Relaxed crystal structures

Sb4S3 (Pnma), relaxed in HSE06+D3:
{"group": "Pnma", "cell": {"a": 8.797, "b": 8.389, "c": 10.436}, "sites": [["Sb", "4c", 0.0708, 0.25, 0.0577], ["Sb", "4c", 0.1383, 0.25, 0.567], ["Sb", "8d", 0.1202, 0.5774, 0.7679], ["S", "4c", 0.406, 0.25, 0.6291], ["S", "8d", 0.1613, 0.0361, 0.4101]]}

P4Se3 (Pnma), relaxed in HSE06+D3:
{"group": "Pnma", "cell": {"a": 9.086, "b": 7.415, "c": 10.048}, "sites": [["P", "4c", 0.0115, 0.25, 0.1032], ["P", "4c", 0.1812, 0.25, 0.5674], ["P", "8d", 0.1545, 0.601, 0.7785], ["Se", "4c", 0.4252, 0.25, 0.6058], ["Se", "8d", 0.1714, 0.0186, 0.4225]]}

Sb4Se3 (Pnma), relaxed in HSE06+D3:
{"group": "Pnma", "cell": {"a": 9.136, "b": 8.314, "c": 10.696}, "sites": [["Sb", "4c", 0.0721, 0.25, 0.0713], ["Sb", "4c", 0.1452, 0.25, 0.5713], ["Sb", "8d", 0.1182, 0.5759, 0.7637], ["Se", "4c", 0.4196, 0.25, 0.6295], ["Se", "8d", 0.1639, 0.0186, 0.4113]]}

P4O3 (Pnma), relaxed in HSE06+D3:
{"group": "Pnma", "cell": {"a": 7.339, "b": 7.65, "c": 8.661}, "sites": [["P", "4c", 0.0116, 0.25, 0.0152], ["P", "4c", 0.1355, 0.25, 0.5533], ["P", "8d", 0.158, 0.6014, 0.8112], ["O", "4c", 0.346, 0.25, 0.6164], ["O", "8d", 0.1617, 0.0907, 0.4277]]}
